Relaxed surfaces of Ba3Sc2O5Cl2 (I4/mmm)

Miller indices refer to the conventional cell with roughly a = 4.2 Å, c = 24.6 Å. A slab's termination, or an adsorbate's site, needn't be the most stable one. Unless it was free, the lattice is the bulk crystal's, which may come from another functional.

A (001) slab (3 Ba, 2 Cl, 5 O and 2 Sc atoms), relaxed in r2SCAN+rVV10:
12
Lattice="4.2001 0 0 0 4.2001 0 0 0 25.7498" pbc="T T F"
Cl 0 0 7.888
Ba 2.1 2.1 8.985
O 2.1 0 10.657
O 0 2.1 10.657
Sc 0 0 10.903
O 0 0 12.875
Ba 2.1 2.1 12.875
Sc 0 0 14.847
O 2.1 0 15.093
O 0 2.1 15.093
Ba 2.1 2.1 16.765
Cl 0 0 17.862

A (001) slab (6 Ba, 4 Cl, 10 O and 4 Sc atoms), relaxed in r2SCAN+rVV10 with the first 14 atoms held:
24
Lattice="4.2001 0 0 0 4.2001 0 0 0 37.9544" pbc="T T F"
O 0 0 12.875
Ba 2.1 2.1 12.875
Sc 0 0 14.843
O 2.1 0 15.094
O 0 2.1 15.094
Ba 2.1 2.1 16.772
Cl 0 0 17.85
Cl 2.1 2.1 20.105
Ba 0 0 21.183
O 2.1 0 22.86
O 0 2.1 22.86
Sc 2.1 2.1 23.111
Ba 0 0 25.08
O 2.1 2.1 25.08
Cl 0 0 7.888
Ba 2.1 2.1 8.985
O 2.1 0 10.657
O 0 2.1 10.657
Sc 0 0 10.903
Sc 2.1 2.1 27.051
O 2.1 0 27.298
O 0 2.1 27.298
Ba 0 0 28.97
Cl 2.1 2.1 30.067
